Relaxed structures from a DFT study of an As dangling bond (backed by one As, one Ga and one In) near the interface of Al2O3 on As-terminated In0.5Ga0.5As(001)

They can include metastable forms and reference structures, such as a clean host or a free molecule. Learned potentials proposed many of the starting structures, and made any amorphous part.

A reaction's end (Al58As56FGa24H4In24O81, net moment 1 μB), relaxed in r2SCAN:
248
Lattice="11.849 0 0 0 11.7451 0 -0.5169 -0.4714 31.2563" pbc="T T T"
As 0.932 0.74 0.226
As 7.946 2.071 0.237
As 4.142 4.716 0.211
As 8.119 7.743 0.261
As 10.656 4.848 0.411
H 5.249 5.742 0.4
As 0.68 6.511 0.503
As 3.469 9.357 0.641
As 9.602 9.705 0.643
In 11.81 2.764 1.565
In 5.795 8.728 1.56
Ga 2.653 11.476 1.606
Ga 8.525 0.011 1.749
In 5.727 2.95 1.685
Ga 2.629 5.723 1.91
Ga 9.01 5.95 1.868
In 11.697 8.621 1.888
As 4.109 1.316 3.017
As 10.086 1.397 3.112
As 7.391 4.427 3.117
As 4.188 7.202 3.191
As 7.254 10.184 3.215
As 1.42 4.124 3.305
As 1.398 10.145 3.31
As 10.14 7.3 3.521
In 5.659 -0.067 4.646
Ga 8.694 2.843 4.58
Ga 2.852 2.735 4.682
In 5.72 5.729 4.698
Ga 2.81 8.652 4.682
In 11.591 11.635 4.672
In 11.724 5.657 4.783
Ga 8.654 8.766 4.773
As 1.424 1.309 6.135
As 7.324 1.379 6.085
As 4.171 4.218 6.171
As 10.024 4.244 6.164
As 1.455 7.201 6.176
As 7.286 7.243 6.169
As 4.128 10.167 6.15
As 10.04 10.199 6.207
Ga 8.671 -0.069 7.605
In 11.677 2.795 7.604
Ga 2.796 5.717 7.606
Ga 8.673 5.767 7.606
In 11.665 8.678 7.621
Ga 2.762 11.602 7.631
In 5.766 2.788 7.654
In 5.716 8.717 7.653
As 4.141 1.323 9.106
As 10.059 1.351 9.074
As 1.408 4.289 9.073
As 7.326 4.311 9.105
As 4.127 7.192 9.078
As 10.037 7.224 9.087
As 1.404 10.147 9.108
As 7.332 10.202 9.088
Ga 2.776 2.826 10.533
Ga 8.719 2.838 10.522
In 11.625 5.732 10.544
Ga 2.756 8.633 10.544
In 5.756 -0.111 10.605
In 11.655 -0.106 10.558
In 5.698 5.753 10.588
Ga 8.683 8.726 10.556
As 1.379 1.418 12.001
As 7.366 1.426 12.027
As 10.07 4.237 12.041
As 1.354 7.191 12.019
As 7.294 7.252 12.019
As 4.168 10.075 11.978
As 10.072 10.181 12.039
As 4.118 4.258 12.065
Ga 2.787 -0.133 13.296
Ga 8.645 5.724 13.399
Ga 8.768 -0.005 13.474
Ga 2.668 5.688 13.493
In -0.201 8.687 13.519
In -0.168 2.847 13.608
In 5.787 2.855 13.563
In 5.711 8.66 13.592
As 4.127 1.262 14.793
As 1.436 10.271 14.806
As 9.976 7.139 14.877
As 3.971 7.151 14.945
As 7.377 10.31 14.872
As 10.113 1.39 15.135
As 7.315 4.437 15.053
As 1.378 4.296 15.169
Ga 8.602 8.685 16.235
Ga 2.733 8.82 16.334
In 5.597 -0.19 16.388
Ga 2.788 2.561 16.413
Ga 8.699 2.972 16.489
In 5.486 5.721 16.543
In 0.01 -0.064 16.552
In -0.269 5.895 16.556
As 6.536 7.955 17.531
As 10.725 9.471 17.53
H 8.429 0.344 17.745
As 4.58 3.531 17.741
As 2.172 0.613 17.831
As 7.317 1.38 17.757
As 0.791 7.973 17.78
As 4.645 9.608 17.868
As 9.994 4.537 18.229
Al 3.023 3.953 19.432
H 1.515 9.06 19.478
O 1.414 4.653 19.738
O 9.68 11.417 19.726
Al -0.167 3.75 19.84
O 6.897 5.904 19.836
O -0.021 1.96 19.92
Al 6.933 7.837 19.923
Al 8.654 5.708 19.977
Al 1.569 1.095 20.134
F 1.828 9.709 20.123
Al 7.449 1.755 20.183
O 6.958 9.608 20.172
O 4.533 0.359 20.32
O 8.806 7.491 20.388
Al 10.398 1.028 20.471
O 9.129 2.313 20.492
O 3.834 5.159 20.547
Al 8.352 10.658 20.502
O 2.76 2.512 20.644
Al 5.632 10.811 20.6
O 6.088 2.8 20.712
Al 4.496 1.961 20.794
O 7.148 0.162 20.914
Al 5.481 5.749 20.879
Al 2.131 5.835 21.028
O 5.463 7.517 21.088
O 2.656 7.476 21.438
O 1.112 0.094 21.479
O 11.156 3.854 21.568
O 8.755 4.941 21.598
O 0.384 6.382 21.598
Al 9.854 8.238 21.682
O -0.305 8.894 21.845
O 9.12 9.858 21.882
Al 9.354 3.296 22.002
Al 4.141 8.321 22.01
O 4.754 10.035 22.007
O 10.445 0.74 22.259
Al 0.696 10.408 22.333
O 6.251 5.126 22.405
Al 1.091 7.85 22.376
O 4.418 2.66 22.514
Al 6.19 3.327 22.468
O 2.003 4.775 22.495
O 7.805 2.54 22.634
Al 0.197 4.97 22.621
Al 2.727 3.222 22.78
Al 7.941 5.874 22.923
O 9.284 7.147 22.991
O 1.959 9.394 23.018
Al 9.75 10.865 23.19
Al 11.445 1.801 23.299
O 1.239 2.472 23.323
Al 4.808 10.974 23.571
O 5.904 0.746 23.733
O 10.132 2.975 23.656
O 4.117 7.719 23.72
O 11.42 10.721 23.79
O 8.483 0.007 24.014
Al 7.491 1.468 24.009
O 3.549 0.513 24.117
O 1.234 7.31 24.087
O 7.099 7.023 24.247
O 6.131 3.151 24.315
O -0.392 5.161 24.31
Al 4.65 1.936 24.437
O 8.335 4.828 24.379
O 6.147 10.003 24.366
O 9.068 9.414 24.533
O 3.237 3.295 24.627
Al 8.816 7.697 24.634
Al 2.591 8.567 24.556
Al 5.399 7.174 24.788
O 3.779 9.965 24.845
Al 9.982 4.262 24.885
O -0.013 1.364 24.986
Al 7.733 10.428 24.958
Al 6.696 4.632 25.109
Al 1.519 2.375 25.214
O 5.121 5.47 25.274
Al 0.821 6.089 25.31
Al -0.125 -0.319 25.377
Al 3.029 -0.306 25.666
O 7.909 1.652 25.804
Al 3.612 4.607 25.815
O 2.476 5.883 25.935
O 1.365 10.72 25.928
O 9.579 6.946 25.968
Al 5.331 9.841 25.986
O 2.465 1.29 26.284
O 4.953 1.959 26.261
O 0.974 3.658 26.251
O 5.34 8.083 26.317
O 2.256 8.423 26.319
O 9.876 3.433 26.44
O 10.333 0.019 26.474
Al 9.54 1.644 26.594
O 7.121 10.244 26.595
Al 6.569 2.32 26.758
O 6.834 4.084 26.754
O 0.309 6.697 26.903
O 4.424 11.098 26.879
Al 10.599 7.532 27.246
O 11.159 9.231 27.261
Al 1.153 9.538 27.338
Al 3.509 2.021 27.535
O 3.521 3.841 27.454
Al 2.156 6.966 27.471
Al 1.106 3.638 27.985
Al 5.217 7.605 28.049
Al 10.639 10.805 27.985
O 3.845 6.509 28.243
Al 9.701 3.691 28.289
Al 7.702 10.003 28.257
O 9.389 1.914 28.366
O 6.91 2.008 28.424
Al 6.767 4.832 28.351
O 6.601 6.567 28.429
O 8.418 8.449 28.372
O 0.479 11.11 28.375
O 1.863 2.115 28.623
Al 4.761 11.203 28.644
O 11.356 4.087 28.692
O 1.69 5.274 28.705
O 1.784 8.428 28.66
O 9.062 11.1 28.716
O 8.476 4.895 28.761
O 10.355 6.743 28.84
O 4.713 9.141 28.788
O 4.464 1.323 28.899
Al 3.624 4.876 28.977
O 6.558 11.157 29.012
Al 8.453 6.844 29.096
Al 8.011 0.791 29.202
O 5.433 4.082 29.219
O 2.985 11.024 29.186
Al 1.561 0.444 29.348
Al -0.078 5.715 29.357
Al 3.067 9.261 29.585
Al 5.68 2.339 29.697
H 9.508 9.439 30.471

A reaction's end (Al58As56FGa24H4In24O81, net moment 1 μB), relaxed in r2SCAN:
248
Lattice="11.849 0 0 0 11.7451 0 -0.5169 -0.4714 31.2563" pbc="T T T"
As 0.929 0.742 0.229
As 4.13 4.698 0.209
As 7.954 2.087 0.265
As 8.111 7.729 0.261
As 10.626 4.804 0.39
H 5.235 5.718 0.436
As 0.646 6.473 0.486
As 3.461 9.347 0.647
As 9.59 9.69 0.65
In 11.784 2.741 1.57
In 5.784 8.703 1.555
Ga 2.636 11.458 1.61
Ga 8.51 -0.008 1.745
In 5.705 2.921 1.681
Ga 2.599 5.691 1.896
Ga 8.989 5.915 1.851
In 11.678 8.58 1.878
As 4.091 1.285 3.016
As 10.068 1.364 3.115
As 7.367 4.395 3.112
As 4.162 7.168 3.175
As 7.239 10.154 3.211
As 1.399 4.095 3.301
As 1.373 10.109 3.298
As 10.117 7.258 3.51
Ga 8.664 2.802 4.568
In 5.633 11.634 4.637
Ga 2.825 2.695 4.671
In 5.685 5.688 4.683
Ga 2.782 8.61 4.664
In 11.563 11.586 4.663
In 11.692 5.614 4.773
Ga 8.627 8.718 4.759
As 1.399 1.258 6.12
As 7.3 1.329 6.074
As 4.1 10.118 6.134
As 4.145 4.17 6.16
As 9.996 4.192 6.152
As 1.429 7.153 6.159
As 7.258 7.191 6.155
As 10.015 10.143 6.195
In 5.735 2.73 7.636
In 11.644 2.735 7.584
Ga 2.761 5.66 7.585
Ga 8.638 5.705 7.586
In 11.634 8.615 7.604
In 5.68 8.658 7.632
Ga 2.732 11.544 7.612
Ga 8.642 11.615 7.584
As 4.113 1.259 9.086
As 10.032 1.283 9.053
As 1.375 4.226 9.053
As 7.295 4.246 9.09
As 4.091 7.13 9.055
As 10.009 7.15 9.064
As 1.378 10.081 9.087
As 7.303 10.137 9.062
Ga 2.74 2.756 10.504
Ga 8.688 2.761 10.496
In 11.588 5.655 10.528
Ga 2.723 8.564 10.524
Ga 8.641 8.639 10.516
In 11.624 11.564 10.531
In 5.653 5.683 10.559
In 5.726 11.563 10.577
As 1.359 1.332 11.971
As 7.335 1.348 12.001
As 4.072 4.189 12.037
As 10.035 4.15 12.019
As 1.319 7.117 12.002
As 7.25 7.175 11.986
As 4.152 9.993 11.952
As 10.04 10.08 11.988
Ga 2.778 11.527 13.261
Ga 8.729 -0.128 13.41
Ga 8.587 5.629 13.356
In 5.739 2.778 13.522
Ga 2.623 5.61 13.475
In 11.593 8.592 13.495
In -0.199 2.746 13.573
In 5.677 8.574 13.579
As 4.108 1.18 14.769
As 9.904 7.028 14.832
As 1.381 10.215 14.762
As 3.941 7.052 14.942
As 7.345 10.23 14.857
As 7.241 4.368 15.016
As 10.078 1.246 15.059
As 1.347 4.185 15.144
Ga 8.52 8.566 16.221
Ga 2.84 8.862 16.248
Ga 8.626 2.813 16.329
In 5.601 -0.231 16.386
Ga 2.784 2.472 16.404
In 11.47 5.701 16.498
In -0.006 -0.115 16.562
In 5.431 5.631 16.594
As 0.597 8.024 17.335
As 10.644 9.425 17.518
As 6.476 7.898 17.553
H 8.436 0.278 17.757
As 2.161 0.529 17.822
As 7.325 1.312 17.782
As 4.548 3.43 17.756
As 4.601 9.574 17.843
As 9.924 4.428 18.253
F 2.167 6.826 19.173
Al 3.013 3.968 19.462
H 10.442 5.818 19.529
O 1.369 4.516 19.726
O 9.69 11.415 19.751
Al -0.17 3.69 19.874
O 6.955 5.955 19.868
O 0.002 1.909 19.954
Al 8.728 5.807 20.047
Al 6.939 7.88 19.959
Al 1.601 1.063 20.124
Al 7.484 1.767 20.229
O 6.945 9.665 20.165
O 4.598 0.374 20.309
O 8.779 7.602 20.441
Al 10.424 1.005 20.514
O 9.167 2.307 20.53
O 3.883 5.161 20.513
Al 8.373 10.665 20.543
O 2.784 2.476 20.64
O 6.116 2.82 20.708
Al 2.101 6.073 20.734
Al 5.692 10.87 20.715
Al 4.523 1.981 20.786
Al 5.499 5.778 20.874
O 7.2 0.189 21.001
O 5.493 7.551 21.12
O 1.196 -0.096 21.343
O 11.166 3.856 21.599
O 8.78 4.984 21.635
O 0.371 6.488 21.552
O 2.688 7.582 21.564
Al 9.897 8.28 21.717
O -0.275 8.95 21.905
O 9.14 9.894 21.933
Al 9.365 3.336 22.02
Al 4.193 8.34 22.076
O 4.78 10.072 22.064
O 10.542 0.747 22.294
O 2.024 4.863 22.36
O 6.271 5.169 22.413
Al 1.123 7.874 22.448
Al 0.684 10.437 22.438
O 4.433 2.706 22.505
Al 6.199 3.375 22.464
Al 0.256 5.054 22.548
O 7.808 2.578 22.631
Al 2.739 3.328 22.705
Al 7.952 5.925 22.946
O 9.314 7.19 23.017
O 1.937 9.446 23.139
Al 11.462 1.897 23.317
O 1.284 2.512 23.291
Al 9.767 10.886 23.257
Al 4.814 11.015 23.623
O 5.91 0.788 23.745
O 10.104 2.991 23.682
O 4.163 7.773 23.791
O 11.43 10.771 23.874
O 8.495 0.06 24.034
Al 7.495 1.518 24.018
O 3.556 0.557 24.134
O 1.265 7.294 24.14
O 6.147 3.19 24.316
O -0.36 5.173 24.268
O 7.129 7.09 24.261
Al 4.651 1.993 24.425
O 8.35 4.877 24.398
O 6.163 10.053 24.407
O 3.256 3.377 24.608
Al 2.615 8.585 24.605
O 9.081 9.472 24.573
Al 8.84 7.749 24.651
Al 5.446 7.225 24.839
Al 10.007 4.31 24.877
O 3.797 10.015 24.896
O 0.031 1.457 25
Al 7.744 10.489 24.994
Al 6.724 4.652 25.127
Al 1.571 2.467 25.183
O 5.173 5.517 25.307
Al 0.869 6.022 25.338
Al -0.085 -0.217 25.424
Al 3.042 -0.244 25.692
O 7.915 1.696 25.82
Al 3.657 4.659 25.824
O 2.546 5.952 25.969
O 9.599 6.99 25.983
Al 5.341 9.898 26.026
O 1.387 10.799 25.984
O 1.021 3.787 26.211
O 2.48 1.374 26.276
O 4.959 2.017 26.262
O 9.901 3.486 26.442
O 5.373 8.14 26.363
O 2.265 8.485 26.359
O 10.36 0.095 26.501
Al 9.544 1.706 26.607
O 7.131 10.319 26.63
Al 6.575 2.352 26.778
O 6.857 4.11 26.773
O 0.342 6.699 26.922
O 4.435 11.168 26.913
Al 10.647 7.564 27.236
O 11.172 9.273 27.276
Al 1.164 9.594 27.367
Al 3.526 2.071 27.54
O 3.537 3.889 27.467
Al 2.187 7.02 27.486
Al 1.14 3.701 27.964
Al 10.643 10.848 27.998
Al 5.244 7.658 28.087
Al 9.724 3.747 28.295
O 3.869 6.568 28.287
Al 7.7 10.063 28.292
O 6.909 2.049 28.447
O 9.391 1.977 28.378
Al 6.787 4.87 28.362
O 6.62 6.603 28.437
O 8.392 8.507 28.418
O 0.479 11.152 28.403
O 1.858 2.163 28.612
O -0.463 4.146 28.667
O 1.723 5.321 28.715
O 1.785 8.47 28.688
O 9.07 11.155 28.733
Al 4.766 11.255 28.677
O 8.498 4.948 28.762
O 10.37 6.8 28.836
O 4.723 9.197 28.816
O 4.462 1.377 28.919
Al 3.645 4.925 28.99
Al 8.465 6.888 29.091
O 6.56 11.213 29.052
Al 8.024 0.847 29.222
O 5.45 4.133 29.238
O 2.99 11.07 29.215
Al -0.045 5.777 29.317
Al 1.565 0.494 29.359
Al 3.073 9.303 29.605
Al 5.682 2.388 29.718
H 9.494 9.427 30.478

A reaction's end (Al58As56FGa24H4In24O81, net moment 1 μB), relaxed in r2SCAN:
248
Lattice="11.849 0 0 0 11.7451 0 -0.5169 -0.4714 31.2563" pbc="T T T"
As 0.925 0.735 0.243
As 7.967 2.083 0.169
As 4.165 4.715 0.183
As 10.664 4.859 0.344
As 0.682 6.527 0.295
As 8.17 7.774 0.253
H 5.245 5.769 0.375
As 9.641 9.746 0.611
As 3.972 9.914 0.683
In 11.809 2.807 1.542
In 5.773 2.987 1.627
Ga 8.557 0.05 1.712
In 5.992 8.659 1.699
Ga 2.565 5.729 1.779
In 11.742 8.579 1.787
Ga 2.618 11.676 1.76
Ga 9.08 5.952 1.855
As 4.169 1.417 3.066
As 10.099 1.437 3.09
As 7.42 4.46 3.079
As 4.122 7.243 3.087
As 1.429 4.17 3.273
As 1.406 10.125 3.262
As 7.346 10.248 3.265
As 10.186 7.345 3.49
Ga 8.714 2.881 4.575
In 5.74 5.794 4.623
In 11.615 11.665 4.635
In 5.686 -0.036 4.668
Ga 2.874 2.823 4.69
Ga 2.83 8.694 4.678
In 11.742 5.694 4.769
Ga 8.728 8.806 4.794
As 1.451 1.343 6.1
As 7.354 1.418 6.082
As 4.208 4.301 6.146
As 7.309 7.28 6.133
As 4.151 10.19 6.144
As 10.049 4.274 6.151
As 1.484 7.228 6.16
As 10.102 10.238 6.217
Ga 2.78 -0.107 7.622
Ga 8.704 -0.036 7.609
In 5.789 2.837 7.641
In 11.7 2.814 7.598
Ga 2.823 5.76 7.614
Ga 8.688 5.792 7.595
In 11.709 8.7 7.636
In 5.75 8.74 7.654
As 4.168 1.357 9.085
As 10.084 1.378 9.076
As 1.432 4.313 9.06
As 7.352 4.34 9.101
As 4.159 7.223 9.078
As 10.062 7.242 9.073
As 1.44 10.178 9.107
As 7.363 10.231 9.082
Ga 2.797 2.846 10.534
Ga 8.738 2.861 10.535
In 5.777 -0.084 10.608
In 11.669 -0.097 10.563
In 11.642 5.744 10.552
In 5.721 5.773 10.596
Ga 2.791 8.662 10.556
Ga 8.716 8.749 10.56
As 1.401 1.423 11.988
As 7.383 1.447 12.035
As 1.377 7.215 12.01
As 7.329 7.268 12.006
As 4.204 10.091 11.99
As 10.095 4.245 12.053
As 4.139 4.275 12.064
As 10.097 10.195 12.054
Ga 2.804 -0.124 13.301
Ga 8.675 5.751 13.413
Ga 8.78 0.012 13.501
Ga 2.683 5.707 13.495
In -0.172 8.692 13.544
In -0.154 2.82 13.618
In 5.798 2.872 13.587
In 5.769 8.672 13.606
As 4.119 1.276 14.799
As 1.457 10.294 14.837
As 4.024 7.151 14.94
As 9.985 7.166 14.892
As 7.426 10.295 14.898
As 1.408 4.274 15.146
As 7.33 4.464 15.056
As 10.156 1.356 15.162
Ga 8.8 8.813 16.339
Ga 2.855 8.878 16.3
In 5.616 -0.18 16.355
Ga 2.779 2.536 16.46
Ga 8.724 2.972 16.456
In 11.546 5.796 16.498
In 5.511 5.74 16.602
In -0.022 -0.195 16.674
As 0.774 7.988 17.508
As 6.595 7.981 17.537
H 8.382 0.368 17.683
As 7.284 1.416 17.703
As 4.562 3.531 17.759
As 2.154 0.638 17.919
As 10.666 9.487 17.936
As 4.689 9.637 17.886
As 10.029 4.473 18.227
H 1.112 7.723 18.96
Al 3.014 3.925 19.484
O 9.466 11.427 19.633
O 1.408 4.626 19.779
O 6.887 5.848 19.833
O -0.056 1.82 19.91
Al -0.128 3.654 19.853
Al 6.902 7.782 19.943
Al 8.654 5.662 19.961
Al 7.384 1.729 20.131
O 6.854 9.548 20.208
Al 1.493 0.891 20.327
Al 10.258 1.017 20.318
O 4.364 0.312 20.42
O 9.054 2.318 20.429
O 8.755 7.44 20.411
F 1.032 10.722 20.442
O 3.837 5.187 20.503
Al 8.222 10.616 20.481
Al 5.508 10.762 20.566
O 6.047 2.754 20.733
O 7.016 0.136 20.849
O 2.748 2.544 20.776
Al 4.455 1.923 20.867
Al 5.482 5.694 20.886
Al 2.133 5.855 21.07
O 5.44 7.454 21.136
O 2.568 7.549 21.399
O 8.811 4.837 21.543
O 11.209 3.738 21.561
Al 9.765 8.223 21.717
O 0.419 6.233 21.763
O 11.457 8.82 21.833
O 9.032 9.859 21.871
Al 9.414 3.187 22.008
Al 4.092 8.274 22.021
O 4.68 9.99 22.007
O 1.084 0.59 22.107
O 10.369 0.71 22.094
Al 0.69 10.501 22.24
O 6.293 5.06 22.397
Al 0.976 7.821 22.427
Al 6.223 3.259 22.502
O 7.83 2.457 22.641
O 4.454 2.62 22.584
O 2.267 4.896 22.562
Al 0.396 4.702 22.748
Al 2.776 3.257 22.762
Al 8.001 5.713 22.858
Al -0.14 1.674 23.027
O 9.11 7.118 23.001
O 1.876 9.427 22.997
Al 9.748 11.009 22.994
O 1.104 2.958 23.341
O 10.232 2.804 23.631
Al 4.779 10.95 23.559
O 4.024 7.696 23.739
O 11.313 10.662 23.7
O 5.918 0.709 23.763
O 8.477 -0.112 24.007
Al 7.529 1.385 24.011
O 3.553 0.502 24.133
O 1.091 7.425 24.203
O 8.417 4.719 24.308
O 6.094 9.922 24.325
Al 4.668 1.921 24.446
O 6.157 3.169 24.357
O -0.367 5.121 24.369
O 7.005 6.702 24.492
Al 2.49 8.619 24.57
O 0.29 1.202 24.71
O 3.207 3.212 24.657
Al 8.743 7.489 24.724
O 8.953 9.179 24.727
Al 10.044 4.125 24.819
Al 5.263 7.105 24.832
O 3.737 9.951 24.846
Al 7.702 10.293 24.904
Al 6.689 4.78 25.037
Al -0.093 -0.374 25.243
Al 1.542 2.363 25.217
O 4.97 5.415 25.282
Al 0.659 6.185 25.406
Al 3.002 -0.318 25.669
O 7.94 1.627 25.776
Al 3.492 4.574 25.807
O 1.349 10.635 25.897
O 2.323 5.834 25.973
O 9.661 6.801 26
Al 5.292 9.818 25.959
O 2.461 1.243 26.336
O 4.97 1.921 26.263
O 0.937 3.52 26.332
O 5.28 8.066 26.33
O 10.469 0.123 26.412
O 9.887 3.405 26.425
O 2.244 8.377 26.372
Al 9.543 1.651 26.58
Al 6.59 2.399 26.639
O 7.052 10.237 26.553
O 6.849 4.165 26.687
O 4.388 11.044 26.898
O 0.243 6.681 27.163
Al 10.358 7.668 27.34
O 11.152 9.264 27.262
O 3.527 3.799 27.442
Al 1.146 9.505 27.356
Al 3.547 1.985 27.522
Al 2.183 6.929 27.5
Al 10.702 10.883 27.912
Al 1.11 3.567 28.041
Al 5.209 7.594 28.051
Al 7.75 9.984 28.149
O 3.862 6.481 28.246
O 8.538 8.41 28.186
O 6.933 2.018 28.318
Al 9.707 3.699 28.259
Al 6.772 4.846 28.298
O 9.415 1.908 28.363
O 6.618 6.595 28.44
O 0.53 11.095 28.393
O 9.089 11.102 28.593
Al 4.798 11.189 28.639
O 1.903 2.088 28.699
O 11.353 4.132 28.656
O 8.466 4.887 28.749
O 1.752 5.216 28.692
O 1.803 8.411 28.729
O 4.727 9.106 28.836
O 4.504 1.295 28.896
Al 3.636 4.83 28.945
O 10.266 6.779 28.9
Al -0.037 5.846 28.996
O 6.609 11.117 28.978
Al 8.019 0.788 29.11
Al 8.43 6.831 29.086
O 5.455 4.079 29.181
O 3.026 11.013 29.241
Al 1.601 0.427 29.374
Al 5.737 2.335 29.612
Al 3.089 9.255 29.59
H 9.49 9.493 30.423

A reaction's end (Al58As56FGa24H4In24O81, net moment 1 μB), relaxed in r2SCAN:
248
Lattice="11.849 0 0 0 11.7451 0 -0.5169 -0.4714 31.2563" pbc="T T T"
As 0.934 0.743 0.244
As 7.958 2.075 0.233
As 4.139 4.684 0.216
As 10.629 4.803 0.345
As 0.632 6.487 0.342
As 8.144 7.705 0.259
H 5.224 5.723 0.451
As 9.598 9.69 0.625
As 4.022 9.95 0.669
In 11.782 2.77 1.564
Ga 8.535 -0.001 1.726
In 5.75 2.948 1.665
In 5.974 8.595 1.71
Ga 2.54 5.682 1.809
In 11.691 8.551 1.818
Ga 2.618 11.659 1.752
Ga 9.043 5.907 1.855
As 4.156 1.37 3.091
As 10.085 1.379 3.103
As 7.406 4.412 3.103
As 4.105 7.192 3.101
As 1.408 10.082 3.244
As 1.405 4.122 3.295
As 7.327 10.19 3.276
As 10.161 7.276 3.504
Ga 8.698 2.818 4.586
In 5.721 5.741 4.637
In 11.609 11.602 4.633
Ga 2.856 2.768 4.705
Ga 2.812 8.642 4.678
In 5.673 11.647 4.682
In 11.721 5.639 4.791
Ga 8.708 8.743 4.801
As 1.441 1.272 6.103
As 7.346 1.35 6.094
As 7.298 7.215 6.143
As 4.138 10.122 6.147
As 4.199 4.235 6.155
As 10.034 4.204 6.161
As 1.475 7.169 6.166
As 10.098 10.168 6.214
Ga 8.698 -0.114 7.609
In 11.686 2.736 7.595
In 5.775 2.763 7.65
Ga 2.812 5.688 7.615
Ga 8.672 5.718 7.6
In 11.695 8.63 7.643
Ga 2.767 11.56 7.626
In 5.731 8.667 7.656
As 4.16 1.267 9.085
As 10.082 1.294 9.074
As 1.429 4.224 9.052
As 7.342 4.263 9.105
As 4.152 7.139 9.078
As 10.055 7.16 9.075
As 1.435 10.095 9.113
As 7.355 10.146 9.075
Ga 2.786 2.749 10.529
Ga 8.731 2.772 10.524
In 11.637 5.647 10.539
In 5.71 5.691 10.602
Ga 2.786 8.569 10.556
Ga 8.7 8.659 10.555
In 5.769 11.566 10.605
In 11.668 11.568 10.567
As 1.406 1.327 12.002
As 7.38 1.354 12.016
As 10.098 4.143 12.04
As 4.136 4.166 12.05
As 1.384 7.099 11.998
As 7.322 7.178 12.015
As 4.208 9.983 11.988
As 10.08 10.11 12.032
Ga 2.814 11.507 13.303
Ga 8.679 5.642 13.395
Ga 8.766 -0.081 13.489
Ga 2.687 5.583 13.486
In -0.19 8.583 13.484
In -0.166 2.717 13.623
In 5.789 2.761 13.57
In 5.761 8.574 13.628
As 4.162 1.141 14.799
As 1.429 10.16 14.79
As 4.037 6.992 14.935
As 9.98 7.071 14.855
As 7.418 10.226 14.9
As 7.37 4.306 15.04
As 10.119 1.271 15.159
As 1.396 4.166 15.155
Ga 2.887 8.78 16.24
Ga 8.764 8.693 16.295
In 5.688 -0.227 16.449
Ga 2.727 2.34 16.399
Ga 8.702 2.84 16.543
In 11.509 5.701 16.491
In 5.617 5.606 16.561
In -0.096 11.424 16.598
As 0.728 7.929 17.456
As 6.583 7.91 17.499
As 2.114 0.41 17.793
As 4.472 3.353 17.767
As 4.645 9.522 17.815
H 8.432 0.319 17.879
As 7.321 1.349 17.913
H 2.852 6.236 17.859
As 10.63 9.384 17.878
As 10.003 4.459 18.267
Al 3.016 4.928 18.754
F 1.078 7.624 19.199
O 9.651 -0.275 19.735
O 1.45 4.701 19.669
Al -0.057 3.724 19.846
O 6.888 5.953 19.828
O 0.031 1.926 19.93
Al 4.433 2.073 19.945
Al 6.934 7.9 19.912
O 4.708 0.389 19.966
Al 8.643 5.747 19.958
Al 1.572 0.965 20.1
O 6.938 9.682 20.135
O 3.835 5.396 20.348
O 8.79 7.525 20.38
Al 10.419 1.048 20.47
Al 7.42 1.823 20.486
O 9.161 2.338 20.485
Al 8.349 10.698 20.52
O 5.938 2.853 20.645
O 2.758 2.211 20.718
Al 5.661 10.905 20.653
Al 5.468 5.835 20.862
Al 2.135 5.873 21.013
O 7.166 0.168 21.078
O 5.5 7.601 21.131
O 1.098 -0.222 21.274
O 2.647 7.519 21.547
O 11.194 3.819 21.581
O 8.761 4.984 21.581
O 0.408 6.351 21.676
Al 9.855 8.259 21.665
O -0.31 8.839 21.942
O 9.145 9.887 21.877
Al 9.351 3.345 21.955
O 4.682 10.131 21.999
Al 4.15 8.363 22.051
O 10.503 0.761 22.259
Al 2.671 3.013 22.33
O 7.683 2.532 22.432
Al 6.014 3.361 22.404
O 2.054 4.663 22.363
O 6.224 5.167 22.382
Al 0.633 10.347 22.414
Al 1.077 7.784 22.517
Al 0.28 4.908 22.637
O 4.362 2.805 22.695
Al 7.915 5.917 22.897
O 9.257 7.188 22.973
O 1.873 9.358 23.166
Al 9.726 10.915 23.199
Al 11.416 1.877 23.311
O 1.256 2.45 23.278
O 10.017 2.97 23.63
Al 4.748 11.041 23.589
O 5.84 0.78 23.764
O 4.131 7.765 23.77
O 11.395 10.79 23.837
O 8.431 0.083 23.951
Al 7.415 1.555 23.955
O 3.478 0.552 24.142
O 7.1 7.079 24.244
O 1.267 7.178 24.224
O 6.234 3.144 24.311
O -0.368 5.083 24.314
O 6.096 10.031 24.349
Al 4.563 2.034 24.398
O 8.335 4.881 24.356
O 9.022 9.494 24.524
Al 8.802 7.767 24.598
Al 2.581 8.534 24.636
O 3.215 3.322 24.826
Al 9.956 4.277 24.845
Al 5.42 7.209 24.812
O 3.738 9.996 24.886
Al 7.675 10.517 24.912
O -0.026 1.502 25.025
Al 6.718 4.643 25.094
Al 1.592 2.496 25.179
O 5.165 5.499 25.294
Al -0.105 -0.202 25.388
Al 0.884 5.851 25.452
Al 2.991 -0.257 25.689
O 7.922 1.668 25.783
Al 3.671 4.643 25.874
O 9.605 7.019 25.92
Al 5.296 9.889 25.977
O 1.335 10.774 25.982
O 2.576 5.955 26.062
O 1.003 3.858 26.216
O 2.408 1.337 26.328
O 4.951 1.975 26.261
O 5.34 8.129 26.345
O 9.875 3.475 26.415
O 2.229 8.471 26.411
O 10.342 0.065 26.475
Al 9.543 1.687 26.563
O 7.085 10.338 26.567
Al 6.574 2.332 26.716
O 6.846 4.097 26.745
O 4.39 11.135 26.904
O 0.315 6.617 27.069
Al 10.609 7.573 27.198
O 11.163 9.254 27.286
Al 1.141 9.594 27.39
Al 3.535 2.053 27.508
O 3.547 3.869 27.523
Al 2.227 7.013 27.535
Al 1.157 3.694 27.982
Al 10.622 10.841 27.969
Al 5.262 7.649 28.071
Al 7.66 10.08 28.225
O 9.402 1.958 28.348
Al 9.723 3.732 28.261
Al 6.789 4.827 28.341
O 6.91 2.047 28.402
O 3.889 6.573 28.352
O 6.618 6.565 28.41
O 8.296 8.511 28.389
O 0.449 11.136 28.424
O 1.83 2.16 28.637
O -0.47 4.171 28.618
Al 4.753 11.258 28.65
O 8.495 4.923 28.743
O 1.76 5.3 28.732
O 9.047 11.141 28.699
O 10.286 6.831 28.794
O 1.777 8.453 28.754
O 4.721 9.177 28.818
O 4.447 1.361 28.914
Al 3.66 4.908 29.018
Al 8.421 6.884 29.035
O 6.54 11.222 29.014
Al -0.04 5.856 29.09
Al 8.025 0.848 29.173
O 2.966 11.054 29.2
Al 1.548 0.494 29.348
O 5.469 4.117 29.259
Al 3.086 9.299 29.586
Al 5.691 2.364 29.678
H 9.459 9.423 30.44
